Relaxed crystal structures

KVSi2O6 (Pnma), relaxed in r2SCAN+U+rVV10:
{"group": "Pnma", "cell": {"a": 13.617, "b": 5.224, "c": 7.997}, "sites": [["V", "4a", 0, 0, 0], ["K", "4c", 0.0861, 0.25, 0.624], ["Si", "4c", 0.2226, 0.25, 0.0574], ["Si", "4c", 0.8264, 0.25, 0.764], ["O", "4c", 0.9665, 0.25, 0.1661], ["O", "4c", 0.1209, 0.25, 0.957], ["O", "4c", 0.9368, 0.25, 0.8279], ["O", "4c", 0.3216, 0.25, 0.9397], ["O", "8d", 0.2353, -0.002, 0.1739]]}

KV3Si6O17 (Cc), relaxed in r2SCAN+U+rVV10:
{"group": "Cc", "cell": {"a": 12.318, "b": 27.048, "c": 5.265, "beta": 97.04}, "sites": [["V", "4a", 0.0022, 0.0308, 0.2533], ["V", "4a", 0.0032, 0.1386, 0.2597], ["V", "4a", 0, 0.9104, 0.25], ["K", "4a", 0.0307, 0.758, 0.318], ["Si", "4a", 0.2287, 0.0281, 0.9767], ["Si", "4a", 0.2319, 0.139, 0.9868], ["Si", "4a", 0.2247, 0.1917, 0.4811], ["Si", "4a", 0.774, 0.0282, 0.5268], ["Si", "4a", 0.7711, 0.1396, 0.5239], ["Si", "4a", 0.7812, 0.1923, 0.0295], ["O", "4a", 0.0932, 0.0288, 0.938], ["O", "4a", 0.0994, 0.1391, 0.9602], ["O", "4a", 0.0948, 0.1873, 0.442], ["O", "4a", 0.0797, 0.0807, 0.4548], ["O", "4a", 0.9093, 0.0285, 0.5647], ["O", "4a", 0.9038, 0.1385, 0.5538], ["O", "4a", 0.9102, 0.1857, 0.0685], ["O", "4a", 0.9281, 0.0812, 0.0567], ["O", "4a", 0.2702, -0.0037, 0.2278], ["O", "4a", 0.2774, 0.083, 0.0145], ["O", "4a", 0.281, 0.1709, 0.238], ["O", "4a", 0.2775, 0.1642, 0.7415], ["O", "4a", 0.7317, -0.0009, 0.2671], ["O", "4a", 0.7257, 0.0835, 0.5075], ["O", "4a", 0.7227, 0.1698, 0.267], ["O", "4a", 0.7259, 0.1673, 0.763], ["O", "4a", 0.2536, 0.2496, 0.5153]]}

Cs2MgV8Si16O46 (P1), relaxed in r2SCAN+U+rVV10:
{"group": "P1", "cell": {"a": 5.264, "b": 12.932, "c": 19.241, "alpha": 108.26, "beta": 94.85, "gamma": 98.96}, "sites": [["Cs", "1a", 0, 0, 0], ["Cs", "1a", 0.4947, 0.4833, 0.9613], ["Mg", "1a", 0.1777, 0.602, 0.1318], ["V", "1a", 0.2689, 0.6887, 0.3051], ["V", "1a", 0.3579, 0.7763, 0.4804], ["V", "1a", 0.444, 0.8623, 0.6546], ["V", "1a", 0.5189, 0.9421, 0.8145], ["V", "1a", 0.7247, 0.6463, 0.2168], ["V", "1a", 0.8179, 0.7367, 0.4011], ["V", "1a", 0.8978, 0.816, 0.5601], ["V", "1a", 0.9908, 0.9084, 0.742], ["Si", "1a", 0.016, 0.9108, 0.3132], ["Si", "1a", 0.0747, 0.5179, 0.3967], ["Si", "1a", 0.16, 0.6018, 0.5654], ["Si", "1a", 0.1847, 0.0784, 0.6493], ["Si", "1a", 0.277, 0.1649, 0.8158], ["Si", "1a", 0.3201, 0.7725, 0.8955], ["Si", "1a", 0.3986, 0.7879, 0.0659], ["Si", "1a", 0.4481, 0.3907, 0.1466], ["Si", "1a", 0.5329, 0.4753, 0.313], ["Si", "1a", 0.5574, 0.951, 0.3967], ["Si", "1a", 0.6418, 0.0352, 0.5654], ["Si", "1a", 0.7024, 0.6432, 0.6497], ["Si", "1a", 0.7733, 0.7238, 0.8161], ["Si", "1a", 0.8108, 0.1942, 0.8944], ["Si", "1a", 0.9122, 0.3511, 0.0635], ["Si", "1a", 0.9409, 0.8309, 0.1468], ["O", "1a", 0.0084, 0.5849, 0.2334], ["O", "1a", 0.0252, 0.7042, 0.8616], ["O", "1a", 0.0632, 0.8502, 0.4804], ["O", "1a", 0.0714, 0.2316, 0.8606], ["O", "1a", 0.1093, 0.5207, 0.481], ["O", "1a", 0.1222, 0.6469, 0.395], ["O", "1a", 0.1368, 0.9489, 0.6486], ["O", "1a", 0.159, 0.3231, 0.1076], ["O", "1a", 0.194, 0.8605, 0.1089], ["O", "1a", 0.2065, 0.7315, 0.5655], ["O", "1a", 0.236, 0.0372, 0.813], ["O", "1a", 0.2395, 0.1667, 0.7315], ["O", "1a", 0.2719, 0.825, 0.7277], ["O", "1a", 0.2826, 0.4547, 0.3534], ["O", "1a", 0.3058, 0.9718, 0.3541], ["O", "1a", 0.3496, 0.6658, 0.0665], ["O", "1a", 0.363, 0.7951, 0.9831], ["O", "1a", 0.3625, 0.8917, 0.886], ["O", "1a", 0.4136, 0.582, 0.6078], ["O", "1a", 0.4316, 0.0982, 0.6076], ["O", "1a", 0.4617, 0.7242, 0.2354], ["O", "1a", 0.484, 0.519, 0.1486], ["O", "1a", 0.4856, 0.3886, 0.2307], ["O", "1a", 0.5077, 0.8204, 0.3952], ["O", "1a", 0.525, 0.6971, 0.857], ["O", "1a", 0.566, 0.2323, 0.8569], ["O", "1a", 0.5788, 0.6046, 0.3131], ["O", "1a", 0.594, 0.9057, 0.5656], ["O", "1a", 0.609, 0.0322, 0.481], ["O", "1a", 0.6526, 0.7024, 0.4806], ["O", "1a", 0.6554, 0.3261, 0.1024], ["O", "1a", 0.6857, 0.9709, 0.7273], ["O", "1a", 0.6957, 0.8556, 0.1018], ["O", "1a", 0.7292, 0.6375, 0.7321], ["O", "1a", 0.7501, 0.772, 0.6489], ["O", "1a", 0.7577, 0.0648, 0.8811], ["O", "1a", 0.784, 0.4576, 0.3586], ["O", "1a", 0.8065, 0.8489, 0.8136], ["O", "1a", 0.8089, 0.9734, 0.3582], ["O", "1a", 0.8572, 0.2569, 0.9821], ["O", "1a", 0.9011, 0.705, 0.149], ["O", "1a", 0.911, 0.5802, 0.6052], ["O", "1a", 0.9307, 0.0965, 0.605], ["O", "1a", 0.9661, 0.4713, 0.0582], ["O", "1a", 0.9697, 0.7815, 0.3132], ["O", "1a", 0.984, 0.9162, 0.2311]]}

Cs3YAl2V8Si14O46 (P1), relaxed in r2SCAN+U+rVV10:
{"group": "P1", "cell": {"a": 5.29, "b": 12.737, "c": 19.297, "alpha": 107.52, "beta": 94.42, "gamma": 101.05}, "sites": [["Cs", "1a", 1.0132, 0.0102, 0.995], ["Cs", "1a", 0.5603, 0.5022, 0.947], ["Cs", "1a", 0.2159, 0.2099, 0.4874], ["Y", "1a", 0.1808, 0.6043, 0.1333], ["V", "1a", 0.2705, 0.6855, 0.3086], ["V", "1a", 0.353, 0.7759, 0.4808], ["V", "1a", 0.4403, 0.8659, 0.6508], ["V", "1a", 0.5147, 0.9445, 0.8079], ["V", "1a", 0.7241, 0.6456, 0.228], ["V", "1a", 0.8192, 0.7326, 0.4027], ["V", "1a", 0.8952, 0.8208, 0.562], ["V", "1a", 0.9905, 0.9146, 0.74], ["Si", "1a", 0.0321, 0.9114, 0.3116], ["Al", "1a", 0.0455, 0.5052, 0.3991], ["Si", "1a", 0.139, 0.5977, 0.5685], ["Si", "1a", 0.2076, 0.094, 0.6504], ["Si", "1a", 0.2956, 0.1751, 0.8174], ["Si", "1a", 0.3065, 0.7798, 0.8945], ["Si", "1a", 0.3977, 0.8009, 0.0622], ["Si", "1a", 0.4499, 0.3824, 0.1477], ["Si", "1a", 0.5024, 0.463, 0.3147], ["Si", "1a", 0.5773, 0.9551, 0.3955], ["Al", "1a", 0.6606, 0.0469, 0.5653], ["Si", "1a", 0.6844, 0.644, 0.653], ["Si", "1a", 0.759, 0.727, 0.8178], ["Si", "1a", 0.8272, 0.1971, 0.8934], ["Si", "1a", 0.9022, 0.3366, 0.0615], ["Si", "1a", 0.9328, 0.8363, 0.1465], ["O", "1a", 0.0199, 0.5794, 0.2354], ["O", "1a", 0.0026, 0.7097, 0.868], ["O", "1a", 0.0645, 0.8533, 0.4818], ["O", "1a", 0.1004, 0.2433, 0.8659], ["O", "1a", 0.113, 0.5089, 0.4892], ["O", "1a", 0.1205, 0.6514, 0.3994], ["O", "1a", 0.1438, 0.9578, 0.6472], ["O", "1a", 0.1508, 0.3194, 0.1097], ["O", "1a", 0.1878, 0.864, 0.1068], ["O", "1a", 0.1893, 0.7299, 0.5654], ["O", "1a", 0.2456, 0.0439, 0.8119], ["O", "1a", 0.2528, 0.1795, 0.7346], ["O", "1a", 0.2598, 0.8281, 0.7241], ["O", "1a", 0.2253, 0.4355, 0.3393], ["O", "1a", 0.3302, 0.972, 0.3481], ["O", "1a", 0.3395, 0.6703, 0.0518], ["O", "1a", 0.3741, 0.8198, 0.9831], ["O", "1a", 0.3446, 0.896, 0.8785], ["O", "1a", 0.3834, 0.5864, 0.6196], ["O", "1a", 0.4592, 0.121, 0.6131], ["O", "1a", 0.4572, 0.7292, 0.2368], ["O", "1a", 0.5036, 0.5136, 0.1493], ["O", "1a", 0.4968, 0.3822, 0.2309], ["O", "1a", 0.5228, 0.8235, 0.3968], ["O", "1a", 0.5022, 0.6997, 0.8578], ["O", "1a", 0.5909, 0.2423, 0.8594], ["O", "1a", 0.572, 0.6004, 0.3165], ["O", "1a", 0.592, 0.9027, 0.5627], ["O", "1a", 0.6203, 0.0472, 0.4748], ["O", "1a", 0.6535, 0.7048, 0.4826], ["O", "1a", 0.6411, 0.3136, 0.0996], ["O", "1a", 0.689, 0.9749, 0.7228], ["O", "1a", 0.6936, 0.8661, 0.1033], ["O", "1a", 0.7255, 0.638, 0.7356], ["O", "1a", 0.7413, 0.774, 0.6485], ["O", "1a", 0.7701, 0.0643, 0.8724], ["O", "1a", 0.7221, 0.449, 0.3694], ["O", "1a", 0.7964, 0.8517, 0.8115], ["O", "1a", 0.8407, 0.9793, 0.3593], ["O", "1a", 0.8589, 0.2394, 0.9823], ["O", "1a", 0.8781, 0.7084, 0.148], ["O", "1a", 0.8776, 0.5771, 0.606], ["O", "1a", 0.9734, 0.1146, 0.603], ["O", "1a", 0.9539, 0.4564, 0.0496], ["O", "1a", 0.974, 0.7815, 0.3151], ["O", "1a", 0.9916, 0.9206, 0.2306]]}

CsBaYAl2V8Si14O46 (P1), relaxed in r2SCAN+U+rVV10:
{"group": "P1", "cell": {"a": 5.301, "b": 13.982, "c": 19.399, "alpha": 109.61, "beta": 94.16, "gamma": 100.99}, "sites": [["Ba", "1a", 0.057, -0.0012, 0.9562], ["Cs", "1a", 0.486, 0.4668, 0.9592], ["Y", "1a", 0.1729, 0.5982, 0.1287], ["V", "1a", 0.2689, 0.6894, 0.3053], ["V", "1a", 0.3598, 0.7802, 0.4804], ["V", "1a", 0.4501, 0.8688, 0.6532], ["V", "1a", 0.5143, 0.9412, 0.8129], ["V", "1a", 0.7248, 0.6492, 0.2259], ["V", "1a", 0.8232, 0.7376, 0.4011], ["V", "1a", 0.9013, 0.8238, 0.5603], ["V", "1a", 0.9929, 0.9106, 0.7385], ["Si", "1a", 0.0324, 0.8963, 0.3124], ["Al", "1a", 0.0496, 0.5301, 0.3965], ["Si", "1a", 0.1489, 0.6216, 0.5668], ["Si", "1a", 0.2206, 0.0715, 0.6526], ["Si", "1a", 0.2768, 0.1504, 0.8212], ["Si", "1a", 0.3191, 0.7836, 0.897], ["Si", "1a", 0.3797, 0.7801, 0.0601], ["Si", "1a", 0.4579, 0.4023, 0.1479], ["Si", "1a", 0.5064, 0.4896, 0.314], ["Si", "1a", 0.576, 0.939, 0.3958], ["Al", "1a", 0.6747, 0.0321, 0.5673], ["Si", "1a", 0.6917, 0.6644, 0.65], ["Si", "1a", 0.7694, 0.7417, 0.8164], ["Si", "1a", 0.8122, 0.1837, 0.901], ["Si", "1a", 0.911, 0.3457, 0.0632], ["Si", "1a", 0.9189, 0.8149, 0.1454], ["O", "1a", 0.0115, 0.5853, 0.2303], ["O", "1a", 1.0119, 0.73, 0.8673], ["O", "1a", 0.0691, 0.8495, 0.4821], ["O", "1a", 0.082, 0.2141, 0.8697], ["O", "1a", 0.1391, 0.5429, 0.4867], ["O", "1a", 0.1253, 0.6642, 0.3971], ["O", "1a", 0.1505, 0.9468, 0.6519], ["O", "1a", 0.1568, 0.3381, 0.1148], ["O", "1a", 0.1676, 0.8387, 0.1037], ["O", "1a", 0.2013, 0.7447, 0.5685], ["O", "1a", 0.2288, 0.0314, 0.8225], ["O", "1a", 0.2274, 0.147, 0.7387], ["O", "1a", 0.2703, 0.8354, 0.7312], ["O", "1a", 0.2203, 0.4659, 0.3321], ["O", "1a", 0.335, 0.9469, 0.3433], ["O", "1a", 0.3106, 0.6587, 0.0443], ["O", "1a", 0.3729, 0.8059, 0.9839], ["O", "1a", 0.3773, 0.8989, 0.8927], ["O", "1a", 0.3879, 0.6163, 0.6216], ["O", "1a", 0.5007, 0.0955, 0.6313], ["O", "1a", 0.4416, 0.7196, 0.2299], ["O", "1a", 0.4972, 0.5174, 0.1425], ["O", "1a", 0.5232, 0.4108, 0.2317], ["O", "1a", 0.5229, 0.816, 0.3946], ["O", "1a", 0.5082, 0.7141, 0.8522], ["O", "1a", 0.5707, 0.2146, 0.8633], ["O", "1a", 0.5752, 0.6138, 0.3127], ["O", "1a", 0.5984, 0.8983, 0.5674], ["O", "1a", 0.596, 0.0179, 0.4769], ["O", "1a", 0.6575, 0.715, 0.4822], ["O", "1a", 0.6415, 0.3339, 0.098], ["O", "1a", 0.6924, 0.9702, 0.7344], ["O", "1a", 0.6735, 0.8375, 0.1031], ["O", "1a", 0.747, 0.6637, 0.7331], ["O", "1a", 0.7535, 0.7863, 0.6512], ["O", "1a", 0.7496, 0.062, 0.8891], ["O", "1a", 0.7216, 0.4863, 0.3732], ["O", "1a", 0.8137, 0.8621, 0.8197], ["O", "1a", 0.8418, 0.9579, 0.3611], ["O", "1a", 0.8633, 0.2398, 0.9895], ["O", "1a", 0.8682, 0.6966, 0.1449], ["O", "1a", 0.8816, 0.6032, 0.6013], ["O", "1a", -0.0023, 0.0818, 0.5995], ["O", "1a", 0.9714, 0.4475, 0.0419], ["O", "1a", 0.9731, 0.7761, 0.3138], ["O", "1a", 0.9789, 0.8958, 0.2295]]}

CsNa2YAl2V8Si14O46 (P1), relaxed in r2SCAN+U+rVV10:
{"group": "P1", "cell": {"a": 5.32, "b": 13.443, "c": 19.416, "alpha": 108.75, "beta": 94.61, "gamma": 99.68}, "sites": [["Na", "1a", 0.0894, 0.0036, 0.9221], ["Na", "1a", 0.6279, 0.5474, 0.0246], ["Cs", "1a", 0.1787, 0.1697, 0.4862], ["Y", "1a", 0.1865, 0.6074, 0.1337], ["V", "1a", 0.2716, 0.6861, 0.3087], ["V", "1a", 0.3505, 0.7765, 0.4816], ["V", "1a", 0.4421, 0.8694, 0.6546], ["V", "1a", 0.531, 0.9495, 0.8142], ["V", "1a", 0.7255, 0.6457, 0.2275], ["V", "1a", 0.8189, 0.7332, 0.403], ["V", "1a", 0.8911, 0.8201, 0.562], ["V", "1a", 0.9832, 0.9104, 0.7397], ["Si", "1a", 0.0179, 0.8976, 0.3111], ["Al", "1a", 0.0591, 0.519, 0.3985], ["Si", "1a", 0.1488, 0.6125, 0.5686], ["Si", "1a", 0.1847, 0.0783, 0.6506], ["Si", "1a", 0.2833, 0.1605, 0.8181], ["Si", "1a", 0.3283, 0.7854, 0.896], ["Si", "1a", 0.3966, 0.7868, 0.0601], ["Si", "1a", 0.4553, 0.3965, 0.1465], ["Si", "1a", 0.5169, 0.4777, 0.3144], ["Si", "1a", 0.5628, 0.9415, 0.3949], ["Al", "1a", 0.6404, 0.0324, 0.5654], ["Si", "1a", 0.6915, 0.6569, 0.6519], ["Si", "1a", 0.7827, 0.7384, 0.8179], ["Si", "1a", 0.8179, 0.193, 0.8963], ["Si", "1a", 0.9044, 0.3509, 0.0614], ["Si", "1a", 0.9259, 0.8216, 0.1445], ["O", "1a", 0.0261, 0.5854, 0.2347], ["O", "1a", 0.0325, 0.7211, 0.8625], ["O", "1a", 0.0589, 0.8497, 0.4825], ["O", "1a", 0.0758, 0.2233, 0.8611], ["O", "1a", 0.1286, 0.5289, 0.489], ["O", "1a", 0.1251, 0.6577, 0.3993], ["O", "1a", 0.1298, 0.95, 0.6486], ["O", "1a", 0.1564, 0.343, 0.112], ["O", "1a", 0.1817, 0.8409, 0.1066], ["O", "1a", 0.1942, 0.7385, 0.5677], ["O", "1a", 0.24, 0.0367, 0.8164], ["O", "1a", 0.2499, 0.1589, 0.7345], ["O", "1a", 0.2744, 0.8394, 0.7297], ["O", "1a", 0.244, 0.4536, 0.3392], ["O", "1a", 0.3081, 0.9581, 0.3514], ["O", "1a", 0.3543, 0.6623, 0.0502], ["O", "1a", 0.368, 0.8066, 0.9829], ["O", "1a", 0.3718, 0.8996, 0.8854], ["O", "1a", 0.3934, 0.6035, 0.62], ["O", "1a", 0.4172, 0.0983, 0.6066], ["O", "1a", 0.4553, 0.7254, 0.237], ["O", "1a", 0.5111, 0.5206, 0.1462], ["O", "1a", 0.5116, 0.4015, 0.23], ["O", "1a", 0.5165, 0.818, 0.397], ["O", "1a", 0.5326, 0.7151, 0.8572], ["O", "1a", 0.5708, 0.2249, 0.8596], ["O", "1a", 0.5791, 0.6077, 0.3165], ["O", "1a", 0.5837, 0.8975, 0.5645], ["O", "1a", 0.616, 0.0305, 0.4749], ["O", "1a", 0.6555, 0.7097, 0.4828], ["O", "1a", 0.6436, 0.3291, 0.0979], ["O", "1a", 0.6896, 0.9767, 0.7278], ["O", "1a", 0.6853, 0.8493, 0.1033], ["O", "1a", 0.7409, 0.6559, 0.7344], ["O", "1a", 0.7424, 0.7807, 0.6492], ["O", "1a", 0.7647, 0.0678, 0.8852], ["O", "1a", 0.7404, 0.4659, 0.368], ["O", "1a", 0.8232, 0.8603, 0.8152], ["O", "1a", 0.8161, 0.9619, 0.3558], ["O", "1a", 0.874, 0.2567, 0.9834], ["O", "1a", 0.8672, 0.6989, 0.1444], ["O", "1a", 0.8874, 0.594, 0.6046], ["O", "1a", 0.9415, 0.0995, 0.6083], ["O", "1a", 0.9423, 0.4665, 0.0523], ["O", "1a", 0.9686, 0.7758, 0.3154], ["O", "1a", 0.9865, 0.9012, 0.2296]]}

K2NaYAl2V8Si14O46 (P1), relaxed in r2SCAN+U+rVV10:
{"group": "P1", "cell": {"a": 5.301, "b": 14.023, "c": 19.404, "alpha": 109.25, "beta": 94.37, "gamma": 100.08}, "sites": [["Na", "1a", 0.0701, 0.0011, 0.9197], ["K", "1a", 0.7099, 0.5772, 0.976], ["K", "1a", 0.9367, 0.3324, 0.233], ["Y", "1a", 0.1873, 0.6025, 0.1282], ["V", "1a", 0.2719, 0.687, 0.3061], ["V", "1a", 0.3652, 0.7775, 0.4822], ["V", "1a", 0.4453, 0.8672, 0.6555], ["V", "1a", 0.5167, 0.9466, 0.8162], ["V", "1a", 0.7347, 0.6493, 0.2254], ["V", "1a", 0.8281, 0.7374, 0.4027], ["V", "1a", 0.8974, 0.8203, 0.562], ["V", "1a", 0.9914, 0.91, 0.739], ["Si", "1a", 0.0253, 0.8928, 0.3128], ["Al", "1a", 0.0745, 0.5322, 0.3999], ["Si", "1a", 0.1486, 0.6212, 0.5704], ["Si", "1a", 0.2048, 0.066, 0.6478], ["Si", "1a", 0.2643, 0.1495, 0.8142], ["Si", "1a", 0.3118, 0.7922, 0.8995], ["Si", "1a", 0.382, 0.785, 0.0604], ["Si", "1a", 0.4517, 0.4052, 0.1412], ["Si", "1a", 0.5304, 0.4888, 0.3115], ["Si", "1a", 0.5662, 0.934, 0.3951], ["Al", "1a", 0.6619, 0.0262, 0.5649], ["Si", "1a", 0.6937, 0.6653, 0.6546], ["Si", "1a", 0.7676, 0.7479, 0.8212], ["Si", "1a", 0.7994, 0.1844, 0.8938], ["Si", "1a", 0.8985, 0.3552, 0.0545], ["Si", "1a", 0.9223, 0.8166, 0.1471], ["O", "1a", 0.0192, 0.5815, 0.2309], ["O", "1a", 0.0137, 0.7286, 0.8669], ["O", "1a", 0.0627, 0.8426, 0.4813], ["O", "1a", 0.0727, 0.2118, 0.8643], ["O", "1a", 0.1005, 0.5402, 0.4894], ["O", "1a", 0.1317, 0.6608, 0.3969], ["O", "1a", 0.1396, 0.9425, 0.6486], ["O", "1a", 0.1568, 0.3443, 0.1029], ["O", "1a", 0.1866, 0.8412, 0.1135], ["O", "1a", 0.1996, 0.7417, 0.5687], ["O", "1a", 0.2246, 0.0314, 0.8156], ["O", "1a", 0.1952, 0.1431, 0.7309], ["O", "1a", 0.2705, 0.8349, 0.7312], ["O", "1a", 0.278, 0.4656, 0.3471], ["O", "1a", 0.3294, 0.9404, 0.3396], ["O", "1a", 0.3117, 0.6628, 0.0429], ["O", "1a", 0.3508, 0.8131, 0.9869], ["O", "1a", 0.3563, 0.9015, 0.8894], ["O", "1a", 0.4012, 0.6106, 0.6168], ["O", "1a", 0.4878, 0.0892, 0.6284], ["O", "1a", 0.4468, 0.7175, 0.2319], ["O", "1a", 0.5057, 0.5218, 0.1422], ["O", "1a", 0.4706, 0.406, 0.2257], ["O", "1a", 0.5196, 0.8121, 0.3943], ["O", "1a", 0.5181, 0.7238, 0.8621], ["O", "1a", 0.5613, 0.2094, 0.8493], ["O", "1a", 0.5837, 0.61, 0.3123], ["O", "1a", 0.5929, 0.893, 0.5652], ["O", "1a", 0.5697, 0.0121, 0.4747], ["O", "1a", 0.6569, 0.7082, 0.4808], ["O", "1a", 0.6625, 0.3406, 0.1037], ["O", "1a", 0.6869, 0.9678, 0.7324], ["O", "1a", 0.6825, 0.8337, 0.0991], ["O", "1a", 0.723, 0.6665, 0.738], ["O", "1a", 0.7501, 0.7838, 0.6511], ["O", "1a", 0.7435, 0.0669, 0.8898], ["O", "1a", 0.7779, 0.4656, 0.3484], ["O", "1a", 0.8105, 0.8642, 0.8192], ["O", "1a", 0.8383, 0.9539, 0.3636], ["O", "1a", 0.8323, 0.2579, 0.9796], ["O", "1a", 0.8728, 0.6977, 0.1459], ["O", "1a", 0.9, 0.6062, 0.6119], ["O", "1a", 0.9868, 0.0718, 0.5902], ["O", "1a", 0.9415, 0.4646, 0.0449], ["O", "1a", 0.9737, 0.7726, 0.3132], ["O", "1a", 0.9558, 0.8946, 0.231]]}

K2NaScAl2V8Si14O46 (P1), relaxed in r2SCAN+U+rVV10:
{"group": "P1", "cell": {"a": 5.297, "b": 13.344, "c": 19.321, "alpha": 108.26, "beta": 94.53, "gamma": 100.16}, "sites": [["Na", "1a", 0.0697, 0.0005, 0.9194], ["K", "1a", 0.7034, 0.5777, 0.9884], ["K", "1a", 0.9304, 0.3142, 0.2337], ["Sc", "1a", 0.1907, 0.6061, 0.1378], ["V", "1a", 0.272, 0.687, 0.3066], ["V", "1a", 0.3652, 0.7774, 0.4824], ["V", "1a", 0.4451, 0.8669, 0.6554], ["V", "1a", 0.5162, 0.9459, 0.8158], ["V", "1a", 0.7344, 0.6494, 0.2248], ["V", "1a", 0.8278, 0.7372, 0.4028], ["V", "1a", 0.8974, 0.8202, 0.562], ["V", "1a", 0.9911, 0.9096, 0.7388], ["Si", "1a", 0.0274, 0.9031, 0.3135], ["Al", "1a", 0.0716, 0.5217, 0.4001], ["Si", "1a", 0.1474, 0.6106, 0.5703], ["Si", "1a", 0.2057, 0.0762, 0.648], ["Si", "1a", 0.2649, 0.1593, 0.8139], ["Si", "1a", 0.3107, 0.7817, 0.8991], ["Si", "1a", 0.3923, 0.789, 0.0663], ["Si", "1a", 0.4419, 0.3976, 0.1424], ["Si", "1a", 0.5275, 0.4788, 0.3119], ["Si", "1a", 0.5681, 0.9444, 0.3957], ["Al", "1a", 0.6632, 0.0368, 0.5652], ["Si", "1a", 0.6927, 0.6546, 0.6544], ["Si", "1a", 0.7664, 0.737, 0.8208], ["Si", "1a", 0.7997, 0.1936, 0.8934], ["Si", "1a", 0.8993, 0.3559, 0.0596], ["Si", "1a", 0.9385, 0.8264, 0.1487], ["O", "1a", 0.0215, 0.5783, 0.2309], ["O", "1a", 0.0129, 0.7157, 0.8662], ["O", "1a", 0.0628, 0.8458, 0.4813], ["O", "1a", 0.0742, 0.2237, 0.8644], ["O", "1a", 0.0963, 0.5278, 0.4894], ["O", "1a", 0.1313, 0.6569, 0.3969], ["O", "1a", 0.1397, 0.9463, 0.6485], ["O", "1a", 0.1495, 0.3309, 0.1034], ["O", "1a", 0.2034, 0.8567, 0.116], ["O", "1a", 0.1992, 0.7374, 0.5686], ["O", "1a", 0.2246, 0.0351, 0.8153], ["O", "1a", 0.1951, 0.1548, 0.7309], ["O", "1a", 0.2701, 0.8308, 0.731], ["O", "1a", 0.276, 0.4533, 0.3478], ["O", "1a", 0.3315, 0.9528, 0.3403], ["O", "1a", 0.3245, 0.665, 0.0605], ["O", "1a", 0.347, 0.7994, 0.986], ["O", "1a", 0.3565, 0.8971, 0.8893], ["O", "1a", 0.4009, 0.5979, 0.616], ["O", "1a", 0.4894, 0.1012, 0.6288], ["O", "1a", 0.4445, 0.7199, 0.2311], ["O", "1a", 0.4865, 0.5206, 0.1442], ["O", "1a", 0.4645, 0.3944, 0.2262], ["O", "1a", 0.5202, 0.8161, 0.3944], ["O", "1a", 0.5178, 0.711, 0.8621], ["O", "1a", 0.5625, 0.2213, 0.8488], ["O", "1a", 0.5833, 0.6061, 0.3125], ["O", "1a", 0.5931, 0.8965, 0.5652], ["O", "1a", 0.5718, 0.0243, 0.4751], ["O", "1a", 0.6565, 0.7045, 0.4808], ["O", "1a", 0.6561, 0.3328, 0.1048], ["O", "1a", 0.6868, 0.9706, 0.7322], ["O", "1a", 0.6973, 0.8422, 0.0991], ["O", "1a", 0.7196, 0.6538, 0.7377], ["O", "1a", 0.7497, 0.7794, 0.651], ["O", "1a", 0.7436, 0.0703, 0.8894], ["O", "1a", 0.7756, 0.4532, 0.3482], ["O", "1a", 0.8099, 0.8594, 0.8188], ["O", "1a", 0.84, 0.9662, 0.3639], ["O", "1a", 0.8302, 0.2692, 0.9787], ["O", "1a", 0.8966, 0.7023, 0.1487], ["O", "1a", 0.9003, 0.594, 0.6124], ["O", "1a", 0.9885, 0.0837, 0.5902], ["O", "1a", 0.9556, 0.4769, 0.0604], ["O", "1a", 0.9741, 0.7767, 0.3136], ["O", "1a", 0.9605, 0.9074, 0.2317]]}
